Relaxed structures from a DFT study of the gas-phase silylation TaBr5 + SiH2Cl2 → Ta(SiHCl2)Br4 + HBr

They can include metastable forms and fragments. Learned potentials proposed many of the starting structures.

A free molecule (4 Br, 2 Cl, 1 H, 1 Si and 1 Ta atoms, singlet), relaxed in ωB97X-D3(BJ):
9
pbc="F F F"
Ta 0.256 -0.431 0.985
Br -1.91 -1.482 0.61
Br 1.403 -2.492 1.425
Br 2.325 0.787 0.427
Br -0.248 0.746 3.051
Cl -1.577 -0.33 -2.687
Si -0.142 0.357 -1.411
H 0.856 1.018 -2.269
Cl -0.963 1.827 -0.131
